Relaxed point defects in Hf2Nb2Rh (I4/mmm)

Each is one defect in a periodic cell, named by the atoms that it adds and removes. Nearby atoms may have rearranged, and its site needn't be the most stable one. Unless it was free, the lattice is the bulk crystal's, which may come from another functional.

Re in place of one Rh atom (Hf20Nb20ReRh9), relaxed in r2SCAN:
50
Lattice="-4.9676 -1.6559 -8.3325 -3.3117 -9.9351 0 -9.9351 3.3117 0" pbc="T T T"
Re -18.21 -8.277 -8.33
Rh -8.281 -8.264 -8.331
Rh -11.586 -4.965 -8.331
Rh -8.278 -4.993 -8.329
Rh -14.895 -4.935 -8.331
Rh -14.892 -1.665 -8.33
Rh -11.558 -1.657 -8.33
Rh -8.285 -1.658 -8.329
Hf -9.925 -9.942 -6.73
Hf -16.565 -6.626 -6.729
Hf -13.245 -6.614 -6.718
Hf -9.938 -6.621 -6.719
Hf -6.621 -6.62 -6.717
Hf -13.236 -3.306 -6.719
Hf -9.929 -3.315 -6.718
Hf -6.611 -3.303 -6.729
Hf -13.249 0.01 -6.729
Hf -9.932 0.001 -6.718
Nb -11.59 -8.277 -4.921
Nb -8.28 -8.275 -4.911
Nb -14.9 -4.961 -4.922
Nb -11.586 -4.965 -4.924
Nb -8.279 -4.967 -4.916
Nb -4.963 -4.974 -4.913
Nb -11.583 -1.654 -4.914
Nb -8.276 -1.654 -4.913
Nb -4.96 -1.658 -4.906
Nb -11.583 1.661 -4.918
Nb -6.621 -9.935 -3.41
Nb -13.244 -6.617 -3.422
Nb -9.929 -6.62 -3.416
Nb -6.622 -6.621 -3.415
Nb -13.242 -3.301 -3.417
Nb -9.925 -3.307 -3.413
Nb -6.618 -3.308 -3.405
Nb -3.305 -3.312 -3.406
Nb -9.925 0.002 -3.417
Nb -6.615 0.004 -3.408
Hf -8.272 -8.275 -1.612
Hf -4.955 -8.284 -1.6
Hf -11.594 -4.97 -1.599
Hf -8.275 -4.958 -1.611
Hf -4.969 -4.968 -1.611
Hf -11.584 -1.654 -1.612
Hf -8.267 -1.651 -1.61
Hf -4.96 -1.66 -1.612
Hf -1.639 -1.647 -1.6
Hf -8.279 1.669 -1.599
Rh -9.919 -6.616 0.001
Rh -6.647 -6.618 0.001

Si in place of one Hf atom (Hf19Nb20Rh10Si), relaxed in r2SCAN:
50
Lattice="-4.9676 -1.6559 -8.3325 -3.3117 -9.9351 0 -9.9351 3.3117 0" pbc="T T T"
Rh -8.288 -1.665 -8.33
Rh -4.977 -1.668 -8.331
Hf -9.929 -3.312 -6.841
Hf -9.943 -9.947 -6.704
Hf -16.56 -6.623 -6.708
Hf -13.245 -6.611 -6.732
Hf -9.94 -6.634 -6.72
Hf -6.634 -6.618 -6.727
Hf -13.249 -3.303 -6.722
Hf -6.619 -3.318 -6.695
Hf -13.235 -0.006 -6.707
Hf -9.932 0.004 -6.713
Nb -11.606 -8.271 -4.915
Nb -8.282 -8.288 -4.907
Nb -14.9 -4.952 -4.917
Nb -11.585 -4.961 -4.93
Nb -8.293 -4.98 -4.924
Nb -4.966 -4.967 -4.906
Nb -11.566 -1.672 -4.924
Nb -8.282 -1.665 -4.913
Nb -4.965 -1.658 -4.935
Nb -11.592 1.659 -4.907
Nb -6.656 -9.965 -3.375
Nb -13.264 -6.62 -3.407
Nb -9.938 -6.637 -3.41
Nb -6.625 -6.623 -3.402
Nb -13.245 -3.297 -3.411
Nb -9.918 -3.313 -3.42
Nb -6.591 -3.282 -3.378
Nb -3.343 -3.276 -3.376
Nb -9.935 0.002 -3.402
Nb -6.594 -0.03 -3.374
Si -4.97 -1.657 -1.771
Hf -8.277 -8.32 -1.584
Hf -4.963 -8.266 -1.606
Hf -11.591 -4.966 -1.617
Hf -8.285 -4.98 -1.62
Hf -4.969 -4.927 -1.588
Hf -11.576 -1.662 -1.618
Hf -8.239 -1.652 -1.592
Hf -1.698 -1.659 -1.579
Hf -8.294 1.663 -1.607
Rh -9.926 -6.633 -0.007
Rh -6.623 -6.622 -0.017
Rh -3.326 -6.617 -0.008
Rh -9.924 -3.3 -0.011
Rh -6.607 -3.297 -0.009
Rh -3.321 -3.298 -0.002
Rh -9.936 0.003 -0.016
Rh -6.61 -0.015 -0.001

Si in place of one Nb atom (Hf20Nb19Rh10Si), relaxed in r2SCAN:
50
Lattice="-4.9676 -1.6559 -8.3325 -3.3117 -9.9351 0 -9.9351 3.3117 0" pbc="T T T"
Rh -14.91 -8.289 -8.327
Rh -11.576 -8.286 -8.32
Rh -8.263 -8.279 -8.327
Rh -14.905 -4.981 -8.321
Rh -11.579 -4.966 -8.327
Rh -8.26 -4.95 -8.324
Rh -14.905 -1.645 -8.325
Rh -11.599 -1.647 -8.324
Rh -8.269 -1.646 -8.331
Hf -9.911 -9.955 -6.724
Hf -16.577 -6.646 -6.736
Hf -13.244 -6.636 -6.709
Hf -9.914 -6.627 -6.708
Hf -6.619 -6.62 -6.699
Hf -13.257 -3.307 -6.708
Hf -9.927 -3.297 -6.723
Hf -6.598 -3.285 -6.724
Hf -13.268 0.021 -6.723
Hf -9.932 0 -6.702
Nb -11.566 -8.286 -4.917
Nb -8.273 -8.312 -4.932
Nb -14.905 -4.988 -4.92
Nb -11.584 -4.967 -4.924
Nb -8.266 -4.946 -4.913
Nb -4.962 -4.933 -4.93
Nb -8.243 -1.655 -4.931
Nb -11.608 -1.648 -4.914
Si -4.964 -1.648 -4.892
Nb -11.62 1.657 -4.937
Nb -6.611 -9.911 -3.407
Nb -9.926 -6.65 -3.416
Nb -13.272 -6.619 -3.434
Nb -6.619 -6.616 -3.406
Nb -13.24 -3.271 -3.416
Nb -9.896 -3.309 -3.412
Nb -6.629 -3.326 -3.403
Nb -3.292 -3.319 -3.404
Nb -9.931 -0.002 -3.408
Nb -6.638 0.013 -3.401
Hf -4.964 -1.653 -1.654
Hf -8.279 -8.29 -1.594
Hf -4.953 -8.242 -1.608
Hf -11.58 -4.962 -1.639
Hf -8.281 -4.991 -1.592
Hf -4.958 -4.946 -1.592
Hf -11.558 -1.663 -1.591
Hf -8.257 -1.66 -1.592
Hf -1.671 -1.648 -1.609
Hf -8.299 1.666 -1.606
Rh -13.249 -6.612 -0.074

Si in place of one Rh atom (Hf20Nb20Rh9Si), relaxed in r2SCAN:
50
Lattice="-4.9676 -1.6559 -8.3325 -3.3117 -9.9351 0 -9.9351 3.3117 0" pbc="T T T"
Si -18.208 -8.276 -8.328
Rh -14.87 -8.282 -8.327
Rh -11.621 -8.25 -8.326
Rh -8.278 -8.246 -8.33
Rh -11.585 -4.966 -8.331
Rh -14.87 -4.928 -8.327
Rh -14.894 -1.682 -8.332
Hf -9.957 -9.9 -6.734
Hf -16.517 -6.59 -6.725
Hf -13.246 -6.612 -6.706
Hf -9.941 -6.625 -6.714
Hf -6.616 -6.623 -6.719
Hf -13.231 -3.311 -6.712
Hf -9.924 -3.319 -6.722
Hf -6.645 -3.339 -6.738
Hf -13.208 -0.031 -6.734
Hf -9.929 0.007 -6.715
Nb -4.958 -1.655 -4.996
Nb -11.598 -8.266 -4.899
Nb -8.275 -8.287 -4.924
Nb -14.887 -4.959 -4.899
Nb -11.587 -4.97 -4.906
Nb -8.284 -4.975 -4.914
Nb -4.961 -4.958 -4.933
Nb -11.575 -1.661 -4.907
Nb -8.262 -1.648 -4.933
Nb -11.592 1.663 -4.92
Nb -6.614 -9.936 -3.408
Nb -9.943 -6.625 -3.396
Nb -6.63 -6.613 -3.421
Nb -13.243 -3.314 -3.396
Nb -9.92 -3.3 -3.416
Nb -6.617 -3.306 -3.424
Nb -3.316 -3.314 -3.429
Nb -9.931 0.014 -3.405
Nb -6.608 -0.008 -3.43
Nb -13.245 -6.618 -3.333
Hf -8.278 -8.28 -1.614
Hf -4.997 -8.245 -1.595
Hf -8.28 -4.956 -1.607
Hf -4.973 -4.965 -1.616
Hf -11.558 -4.931 -1.592
Hf -8.263 -1.652 -1.616
Hf -4.959 -1.663 -1.624
Hf -1.686 -1.68 -1.602
Hf -11.588 -1.649 -1.609
Hf -8.248 1.624 -1.596
Rh -3.33 -3.344 -0.002
Rh -6.583 -0.025 -0.002
Rh -3.342 0.007 -0.003

W in place of one Hf atom (Hf19Nb20Rh10W), relaxed in r2SCAN:
50
Lattice="-4.9676 -1.6559 -8.3325 -3.3117 -9.9351 0 -9.9351 3.3117 0" pbc="T T T"
Rh -14.891 -8.278 -8.329
Rh -11.592 -8.274 -8.325
Rh -8.278 -8.271 -8.329
Rh -14.892 -4.954 -8.329
Rh -14.897 -1.653 -8.328
Rh -4.968 -1.656 -8.331
Hf -9.924 -3.316 -6.801
Hf -9.935 -9.936 -6.72
Hf -16.554 -6.619 -6.722
Hf -13.245 -6.615 -6.717
Hf -9.935 -6.631 -6.716
Hf -6.62 -6.62 -6.713
Hf -13.241 -3.305 -6.718
Hf -6.614 -3.314 -6.721
Hf -13.237 0.001 -6.721
Hf -9.93 0.006 -6.714
Nb -11.588 -8.288 -4.9
Nb -8.275 -8.284 -4.91
Nb -14.906 -4.965 -4.901
Nb -11.581 -4.96 -4.945
Nb -8.27 -4.963 -4.916
Nb -4.961 -4.96 -4.91
Nb -8.274 -1.66 -4.928
Nb -4.964 -1.654 -4.932
Nb -11.579 -1.649 -4.919
Nb -11.591 1.657 -4.912
Nb -6.659 -9.97 -3.351
Nb -13.245 -6.626 -3.41
Nb -9.923 -6.621 -3.41
Nb -6.618 -6.618 -3.396
Nb -13.246 -3.304 -3.411
Nb -9.927 -3.301 -3.426
Nb -6.581 -3.269 -3.355
Nb -9.931 0.004 -3.401
Nb -6.579 -0.035 -3.351
Nb -3.347 -3.269 -3.35
W -4.965 -1.653 -1.776
Hf -8.274 -8.291 -1.59
Hf -4.962 -8.275 -1.601
Hf -11.584 -4.963 -1.62
Hf -8.276 -4.961 -1.607
Hf -4.964 -4.946 -1.591
Hf -11.583 -1.655 -1.607
Hf -8.257 -1.651 -1.597
Hf -1.671 -1.655 -1.591
Hf -8.276 1.661 -1.603
Rh -6.595 -3.283 -0.029
Rh -3.327 -3.299 -0.022
Rh -6.591 -0.024 -0.024
Rh -3.331 -0.021 -0.026

W in place of one Nb atom (Hf20Nb19Rh10W), relaxed in r2SCAN:
50
Lattice="-4.9676 -1.6559 -8.3325 -3.3117 -9.9351 0 -9.9351 3.3117 0" pbc="T T T"
Rh -8.275 -11.588 -8.324
Rh -14.902 -8.278 -8.329
Rh -11.583 -8.28 -8.33
Rh -8.273 -8.28 -8.329
Rh -14.9 -4.968 -8.33
Rh -8.271 -4.962 -8.331
Rh -8.27 -1.652 -8.33
Rh -14.899 -1.648 -8.329
Rh -11.59 -1.65 -8.331
Hf -9.916 -9.947 -6.703
Hf -16.568 -6.636 -6.704
Hf -13.244 -6.624 -6.721
Hf -9.93 -6.623 -6.72
Hf -6.618 -6.623 -6.72
Hf -13.244 -3.309 -6.721
Hf -9.929 -3.309 -6.722
Hf -6.605 -3.295 -6.702
Hf -13.257 0.016 -6.703
Hf -9.931 0.003 -6.718
Nb -11.584 -8.277 -4.92
Nb -8.273 -8.273 -4.921
Nb -14.897 -4.97 -4.92
Nb -11.587 -4.966 -4.92
Nb -8.276 -4.964 -4.921
Nb -4.964 -4.971 -4.922
Nb -11.589 -1.655 -4.922
Nb -8.28 -1.653 -4.921
W -4.963 -1.654 -4.943
Nb -11.582 1.656 -4.919
Nb -6.641 -9.958 -3.421
Nb -13.246 -6.623 -3.403
Nb -9.925 -6.625 -3.408
Nb -6.618 -6.619 -3.41
Nb -13.245 -3.303 -3.407
Nb -9.925 -3.304 -3.409
Nb -6.595 -3.281 -3.422
Nb -3.334 -3.284 -3.423
Nb -9.93 0.005 -3.408
Nb -6.591 -0.019 -3.422
Hf -8.271 -8.278 -1.608
Hf -4.966 -8.276 -1.608
Hf -11.584 -4.963 -1.608
Hf -8.269 -4.962 -1.613
Hf -4.963 -4.96 -1.609
Hf -8.273 -1.651 -1.608
Hf -4.963 -1.651 -1.612
Hf -1.655 -1.655 -1.603
Hf -11.588 -1.649 -1.613
Hf -8.27 1.655 -1.607
Rh -6.619 -3.309 -0.001

W in place of one Rh atom (Hf20Nb20Rh9W), relaxed in r2SCAN:
50
Lattice="-4.9676 -1.6559 -8.3325 -3.3117 -9.9351 0 -9.9351 3.3117 0" pbc="T T T"
Rh -11.628 -8.266 -8.331
Hf -9.945 -9.927 -6.731
Hf -16.552 -6.611 -6.73
Hf -13.249 -6.615 -6.708
Hf -9.945 -6.623 -6.72
Hf -6.627 -6.621 -6.719
Hf -13.239 -3.312 -6.72
Hf -9.936 -3.318 -6.721
Hf -6.632 -3.321 -6.73
Hf -13.237 -0.01 -6.731
Hf -9.937 0 -6.719
Nb -11.598 -8.277 -4.915
Nb -8.284 -8.275 -4.914
Nb -14.903 -4.959 -4.915
Nb -11.591 -4.968 -4.919
Nb -8.29 -4.971 -4.916
Nb -4.967 -4.978 -4.915
Nb -11.585 -1.66 -4.915
Nb -8.282 -1.654 -4.915
Nb -4.963 -1.659 -4.94
Nb -11.589 1.658 -4.912
Nb -6.626 -9.938 -3.42
Nb -13.251 -6.62 -3.393
Nb -9.933 -6.626 -3.417
Nb -6.629 -6.619 -3.417
Nb -13.247 -3.301 -3.417
Nb -9.925 -3.308 -3.416
Nb -6.624 -3.311 -3.414
Nb -3.312 -3.32 -3.417
Nb -9.93 -0.005 -3.418
Nb -6.616 -0.002 -3.417
Hf -8.277 -8.279 -1.614
Hf -4.978 -8.27 -1.601
Hf -11.583 -4.959 -1.602
Hf -8.279 -4.962 -1.612
Hf -4.975 -4.968 -1.612
Hf -11.588 -1.658 -1.614
Hf -8.269 -1.656 -1.613
Hf -4.966 -1.664 -1.624
Hf -1.662 -1.668 -1.602
Hf -8.27 1.648 -1.601
Rh -9.914 -6.618 0
Rh -3.319 -6.601 0
Rh -9.921 -3.277 0.001
Rh -6.623 -3.312 0
Rh -3.326 -3.347 -0.001
Rh -9.928 -0.022 0
Rh -6.587 -0.014 -0.001
Rh -3.333 -0.006 0
W 0 0 0

La in place of one Hf atom (Hf19LaNb20Rh10), relaxed in r2SCAN:
50
Lattice="-4.9676 -1.6559 -8.3325 -3.3117 -9.9351 0 -9.9351 3.3117 0" pbc="T T T"
Rh -8.198 -5.05 -8.296
Rh -11.669 -5.048 -8.29
Rh -11.675 -1.582 -8.297
Rh -8.203 -1.569 -8.299
Hf -9.935 -9.92 -6.729
Hf -16.553 -6.619 -6.723
Hf -13.252 -6.634 -6.718
Hf -9.93 -6.615 -6.719
Hf -6.618 -6.631 -6.72
Hf -13.25 -3.317 -6.715
Hf -9.941 -3.306 -6.673
Hf -6.638 -3.314 -6.73
Hf -13.251 -0.001 -6.729
Hf -9.94 -0.004 -6.723
Nb -4.968 -1.656 -4.982
Nb -11.584 -8.28 -4.936
Nb -8.272 -8.288 -4.92
Nb -14.905 -4.979 -4.929
Nb -11.593 -4.972 -4.908
Nb -8.277 -4.959 -4.927
Nb -4.977 -4.961 -4.925
Nb -11.602 -1.655 -4.929
Nb -8.273 -1.646 -4.92
Nb -11.599 1.649 -4.922
Nb -6.599 -9.921 -3.438
Nb -13.233 -6.622 -3.412
Nb -9.934 -6.609 -3.411
Nb -6.623 -6.622 -3.409
Nb -13.243 -3.322 -3.412
Nb -9.946 -3.311 -3.401
Nb -6.649 -3.323 -3.438
Nb -3.298 -3.337 -3.44
Nb -9.934 -0.002 -3.41
Nb -6.635 0.025 -3.44
Hf -4.958 -8.291 -1.623
Hf -8.272 -8.208 -1.601
Hf -11.589 -4.969 -1.606
Hf -8.285 -4.955 -1.617
Hf -4.972 -5.039 -1.602
Hf -11.602 -1.664 -1.617
La -4.963 -1.657 -1.595
Hf -1.582 -1.66 -1.604
Hf -8.348 -1.65 -1.597
Hf -8.265 1.664 -1.626
Rh -13.224 -6.625 -0.005
Rh -9.935 -6.602 -0.004
Rh -6.623 -6.62 -0.004
Rh -3.311 -6.645 -0.004
Rh -9.956 -3.313 -0.002
Rh -9.936 -0.001 -0.005

La in place of one Nb atom (Hf20LaNb19Rh10), relaxed in r2SCAN:
50
Lattice="-4.9676 -1.6559 -8.3325 -3.3117 -9.9351 0 -9.9351 3.3117 0" pbc="T T T"
Rh -11.598 -4.976 -8.323
Rh -8.279 -4.982 -8.33
Rh -11.592 -1.659 -8.331
Rh -8.276 -1.64 -8.331
Hf -9.966 -9.898 -6.761
Hf -16.52 -6.593 -6.771
Hf -6.668 -3.345 -6.765
Hf -13.216 -0.042 -6.768
Hf -13.237 -6.622 -6.723
Hf -9.936 -6.612 -6.721
Hf -6.624 -6.626 -6.726
Hf -13.242 -3.321 -6.721
Hf -9.945 -3.315 -6.677
Hf -9.934 -0.004 -6.73
Nb -8.277 -8.269 -4.962
Nb -4.974 -4.983 -4.963
Nb -8.29 -1.648 -4.954
Nb -11.577 1.652 -4.97
Nb -11.592 -8.272 -4.928
Nb -14.897 -4.97 -4.928
Nb -11.596 -4.974 -4.925
Nb -8.281 -4.972 -4.916
Nb -11.595 -1.659 -4.915
La -4.957 -1.672 -4.714
Nb -6.572 -9.881 -3.393
Nb -13.243 -6.62 -3.428
Nb -9.938 -6.617 -3.415
Nb -6.628 -6.621 -3.418
Nb -6.677 -3.359 -3.383
Nb -3.261 -3.364 -3.383
Nb -13.244 -3.313 -3.416
Nb -9.936 -3.312 -3.404
Nb -9.936 -0.001 -3.419
Nb -6.674 0.056 -3.39
Hf -8.28 -8.272 -1.616
Hf -4.95 -8.265 -1.611
Hf -11.594 -4.967 -1.632
Hf -8.3 -4.978 -1.595
Hf -4.971 -4.977 -1.613
Hf -11.577 -1.672 -1.594
Hf -1.649 -1.653 -1.627
Hf -8.281 -1.649 -1.611
Hf -8.295 1.675 -1.612
Hf -4.96 -1.655 -1.482
Rh -13.251 -6.621 -0.032
Rh -9.93 -6.628 -0.011
Rh -6.63 -6.614 -0.013
Rh -3.312 -6.615 -0.009
Rh -9.922 -3.305 -0.008
Rh -9.936 -0.007 -0.011

La in place of one Rh atom (Hf20LaNb20Rh9), relaxed in r2SCAN:
50
Lattice="-4.9676 -1.6559 -8.3325 -3.3117 -9.9351 0 -9.9351 3.3117 0" pbc="T T T"
La -4.963 -1.651 -8.028
Hf -10.059 -9.791 -6.701
Hf -13.22 -6.611 -6.702
Hf -9.942 -6.6 -6.724
Hf -6.617 -6.624 -6.727
Hf -16.408 -6.496 -6.695
Hf -6.753 -3.437 -6.702
Hf -13.234 -3.332 -6.722
Hf -9.951 -3.316 -6.734
Hf -13.108 -0.132 -6.701
Hf -9.927 0.009 -6.725
Nb -4.957 -1.651 -5.026
Nb -8.27 -8.259 -4.935
Nb -11.605 -8.248 -4.9
Nb -11.585 -4.965 -4.911
Nb -8.306 -4.987 -4.92
Nb -4.962 -4.989 -4.941
Nb -14.868 -4.947 -4.899
Nb -11.564 -1.678 -4.916
Nb -8.294 -1.646 -4.941
Nb -11.566 1.656 -4.916
Nb -6.614 -9.936 -3.415
Nb -9.93 -6.628 -3.401
Nb -6.632 -6.609 -3.424
Nb -13.247 -3.311 -3.401
Nb -9.912 -3.291 -3.42
Nb -6.619 -3.302 -3.426
Nb -3.328 -3.321 -3.434
Nb -9.933 0.01 -3.407
Nb -6.603 -0.014 -3.431
Nb -13.248 -6.627 -3.304
Hf -4.972 -1.663 -1.655
Hf -8.274 -8.28 -1.619
Hf -5.041 -8.206 -1.617
Hf -8.266 -4.953 -1.616
Hf -4.974 -4.957 -1.626
Hf -11.513 -4.891 -1.622
Hf -11.589 -1.651 -1.615
Hf -8.264 -1.658 -1.624
Hf -1.732 -1.727 -1.622
Hf -8.198 1.58 -1.615
Rh -9.854 -6.609 -0.006
Rh -6.659 -6.566 -0.009
Rh -3.316 -6.548 -0.015
Rh -9.874 -3.274 -0.011
Rh -6.618 -3.309 -0.014
Rh -3.365 -3.344 -0.021
Rh -9.921 -0.071 -0.011
Rh -6.579 -0.05 -0.023
Rh -3.382 -0.011 -0.02

Mn in place of one Hf atom (Hf19MnNb20Rh10, net moment 2.6 μB), relaxed in r2SCAN:
50
Lattice="-4.9676 -1.6559 -8.3325 -3.3117 -9.9351 0 -9.9351 3.3117 0" pbc="T T T"
Rh -8.261 -4.982 -8.33
Rh -11.606 -1.645 -8.33
Rh -8.266 -1.639 -8.328
Hf -9.933 -3.313 -6.84
Hf -9.937 -9.937 -6.71
Hf -16.559 -6.624 -6.713
Hf -13.247 -6.623 -6.723
Hf -9.936 -6.624 -6.724
Hf -6.625 -6.623 -6.72
Hf -13.246 -3.311 -6.727
Hf -6.625 -3.313 -6.712
Hf -13.246 -0.002 -6.71
Hf -9.936 -0.002 -6.719
Nb -11.598 -8.275 -4.915
Nb -8.28 -8.291 -4.905
Nb -14.898 -4.961 -4.916
Nb -11.585 -4.961 -4.933
Nb -8.291 -4.971 -4.925
Nb -4.966 -4.959 -4.906
Nb -11.577 -1.67 -4.926
Nb -8.276 -1.664 -4.914
Nb -4.969 -1.657 -4.924
Nb -11.601 1.655 -4.906
Nb -6.633 -9.943 -3.398
Nb -13.259 -6.62 -3.407
Nb -9.937 -6.633 -3.409
Nb -6.622 -6.623 -3.404
Nb -13.244 -3.299 -3.41
Nb -9.923 -3.313 -3.42
Nb -6.614 -3.302 -3.403
Nb -3.321 -3.299 -3.399
Nb -9.935 0.001 -3.406
Nb -6.615 -0.007 -3.4
Mn -4.969 -1.655 -1.669
Hf -8.278 -8.304 -1.591
Hf -4.966 -8.273 -1.608
Hf -11.59 -4.966 -1.616
Hf -8.282 -4.971 -1.618
Hf -4.968 -4.94 -1.593
Hf -11.583 -1.658 -1.617
Hf -8.253 -1.654 -1.599
Hf -1.684 -1.657 -1.588
Hf -8.285 1.658 -1.61
Rh -9.93 -6.627 -0.001
Rh -6.625 -6.623 -0.006
Rh -3.319 -6.621 -0.002
Rh -9.931 -3.304 -0.005
Rh -6.635 -3.328 -0.002
Rh -9.934 0.002 -0.006
Rh -0.005 -0.007 -0.004

Mn in place of one Nb atom (Hf20MnNb19Rh10, net moment 1.9 μB), relaxed in r2SCAN:
50
Lattice="-4.9676 -1.6559 -8.3325 -3.3117 -9.9351 0 -9.9351 3.3117 0" pbc="T T T"
Rh -14.915 -8.287 -8.325
Rh -11.589 -8.283 -8.322
Rh -8.276 -8.287 -8.325
Rh -14.902 -4.969 -8.323
Rh -8.274 -4.963 -8.327
Rh -11.593 -1.656 -8.327
Rh -8.27 -1.654 -8.33
Rh -4.972 -1.655 -8.323
Rh -14.906 -1.643 -8.324
Hf -9.933 -9.935 -6.731
Hf -16.558 -6.626 -6.737
Hf -13.249 -6.631 -6.713
Hf -9.929 -6.628 -6.712
Hf -6.622 -6.624 -6.707
Hf -13.254 -3.31 -6.712
Hf -9.933 -3.308 -6.723
Hf -6.623 -3.31 -6.732
Hf -13.25 -0.001 -6.731
Hf -9.935 -0.001 -6.708
Mn -4.967 -1.656 -4.978
Nb -11.585 -8.281 -4.913
Nb -8.276 -8.308 -4.927
Nb -14.902 -4.977 -4.914
Nb -11.591 -4.969 -4.917
Nb -8.28 -4.961 -4.912
Nb -4.97 -4.94 -4.927
Nb -11.598 -1.658 -4.913
Nb -8.253 -1.656 -4.928
Nb -11.618 1.653 -4.929
Nb -6.624 -9.929 -3.422
Nb -13.267 -6.621 -3.41
Nb -9.934 -6.643 -3.407
Nb -6.625 -6.62 -3.404
Nb -13.246 -3.288 -3.406
Nb -9.913 -3.309 -3.407
Nb -6.625 -3.316 -3.422
Nb -3.309 -3.315 -3.422
Nb -9.936 0 -3.405
Nb -6.627 0.001 -3.421
Hf -8.282 -8.294 -1.609
Hf -4.967 -8.263 -1.61
Hf -11.588 -4.965 -1.622
Hf -8.281 -4.979 -1.602
Hf -4.965 -4.949 -1.607
Hf -11.578 -1.658 -1.603
Hf -8.263 -1.658 -1.608
Hf -4.969 -1.655 -1.638
Hf -1.675 -1.654 -1.617
Hf -8.291 1.657 -1.611
Rh -6.62 -3.311 0

Mn in place of one Rh atom (Hf20MnNb20Rh9, net moment 3.7 μB), relaxed in r2SCAN:
50
Lattice="-4.9676 -1.6559 -8.3325 -3.3117 -9.9351 0 -9.9351 3.3117 0" pbc="T T T"
Rh -14.914 -8.278 -8.329
Rh -11.627 -8.254 -8.328
Rh -14.877 -4.933 -8.329
Hf -9.967 -9.902 -6.722
Hf -16.522 -6.592 -6.718
Hf -13.246 -6.618 -6.708
Hf -9.943 -6.624 -6.718
Hf -6.622 -6.625 -6.721
Hf -13.241 -3.315 -6.718
Hf -9.935 -3.317 -6.724
Hf -6.655 -3.344 -6.722
Hf -13.213 -0.031 -6.721
Hf -9.934 0.004 -6.719
Nb -4.965 -1.655 -4.998
Nb -11.597 -8.275 -4.908
Nb -8.278 -8.284 -4.926
Nb -14.897 -4.96 -4.907
Nb -11.59 -4.968 -4.909
Nb -8.288 -4.977 -4.921
Nb -4.967 -4.968 -4.928
Nb -11.583 -1.662 -4.92
Nb -8.277 -1.653 -4.928
Nb -11.595 1.654 -4.914
Nb -6.62 -9.933 -3.419
Nb -9.938 -6.627 -3.404
Nb -6.632 -6.617 -3.412
Nb -13.248 -3.311 -3.405
Nb -9.927 -3.302 -3.411
Nb -6.625 -3.311 -3.423
Nb -3.318 -3.319 -3.426
Nb -9.937 0.004 -3.407
Nb -6.617 -0.005 -3.425
Nb -13.25 -6.624 -3.334
Hf -8.28 -8.283 -1.614
Hf -5.001 -8.248 -1.612
Hf -8.279 -4.962 -1.609
Hf -4.973 -4.964 -1.614
Hf -11.56 -4.936 -1.611
Hf -11.592 -1.654 -1.611
Hf -8.271 -1.655 -1.614
Hf -4.969 -1.661 -1.625
Hf -1.692 -1.687 -1.615
Hf -8.248 1.623 -1.611
Rh -3.313 -6.637 0
Rh -6.623 -3.312 0
Rh -3.338 -3.346 -0.004
Rh -9.934 0.014 0
Rh -6.588 -0.025 -0.004
Rh -3.3 -0.002 -0.004
Mn 0 0 0
